Relaxed crystal structures

La2MgVO6 (R-3), relaxed in r2SCAN+U:
{"group": "R-3", "cell": {"a": 5.574, "c": 13.273}, "sites": [["La", "6c", 0, 0, 0.2504], ["Mg", "3a", 0, 0, 0], ["V", "3b", 0, 0, 0.5], ["O", "18f", 0.01, 0.4385, 0.2475]]}

La2MnVO6 (P21/c), relaxed in HSE06:
{"group": "P2_1/n", "cell": {"a": 5.552, "b": 5.634, "c": 7.95, "beta": 90.12}, "sites": [["La", "4e", 0.9913, 0.0445, 0.2526], ["Mn", "2b", 0.5, 0, 0], ["V", "2c", 0, 0.5, 0], ["O", "4e", 0.0865, 0.4743, 0.2394], ["O", "4e", 0.7167, 0.3034, 0.0459], ["O", "4e", 0.1865, 0.2281, 0.9534]]}

La2CrVO6 (P21/c), relaxed in r2SCAN+U:
{"group": "P2_1/n", "cell": {"a": 5.504, "b": 5.496, "c": 7.923, "beta": 89.97}, "sites": [["La", "4e", 0.9954, 0.0298, 0.2501], ["Cr", "2b", 0.5, 0, 0], ["V", "2c", 0, 0.5, 0], ["O", "4e", 0.0719, 0.4883, 0.2548], ["O", "4e", 0.7182, 0.2823, 0.0375], ["O", "4e", 0.2175, 0.2177, 0.9621]]}

CrV(BO3)2 (R-3), relaxed in HSE06:
{"group": "R-3", "cell": {"a": 4.587, "c": 14.445}, "sites": [["Cr", "3a", 0, 0, 0], ["V", "3b", 0, 0, 0.5], ["B", "6c", 0, 0, 0.2516], ["O", "18f", 0.3005, 0.0022, 0.2511]]}

VMo(BO3)2 (R-3), relaxed in r2SCAN+U:
{"group": "R-3", "cell": {"a": 4.714, "c": 14.925}, "sites": [["Mo", "3a", 0, 0, 0], ["V", "3b", 0, 0, 0.5], ["B", "6c", 0, 0, 0.2467], ["O", "18f", 0.2858, -0.012, 0.2474]]}

Al2CrVO6 (R3), relaxed in r2SCAN+U:
{"group": "R3", "cell": {"a": 4.914, "c": 13.26}, "sites": [["Cr", "3a", 0, 0, 0.352], ["V", "3a", 0, 0, 0.8568], ["Al", "3a", 0, 0, 0.1496], ["Al", "3a", 0, 0, 0.6519], ["O", "9b", 0.2888, -0.0256, 0.2515], ["O", "9b", 0.0208, 0.7067, 0.7509]]}

Al2TiVO6 (P1), relaxed in r2SCAN+U:
{"group": "P1", "cell": {"a": 4.929, "b": 4.967, "c": 5.274, "alpha": 62.11, "beta": 62.32, "gamma": 60.8}, "sites": [["Al", "1a", 0, 0, 0], ["Al", "1a", 0.4926, 0.5018, 0.5076], ["Ti", "1a", 0.2042, 0.2022, 0.3787], ["V", "1a", 0.7031, 0.6977, 0.8889], ["O", "1a", 0.1223, 0.7805, 0.7082], ["O", "1a", 0.288, 0.634, 0.2012], ["O", "1a", 0.3776, 0.1323, 0.6999], ["O", "1a", 0.6328, 0.8785, 0.2052], ["O", "1a", 0.7719, 0.3894, 0.7124], ["O", "1a", 0.8894, 0.2769, 0.2072]]}

Ac2NiVO6 (R-3), relaxed in r2SCAN+U:
{"group": "R-3", "cell": {"a": 5.639, "c": 13.524}, "sites": [["Ac", "6c", 0, 0, 0.2501], ["Ni", "3a", 0, 0, 0], ["V", "3b", 0, 0, 0.5], ["O", "18f", 0.0094, 0.4627, 0.247]]}
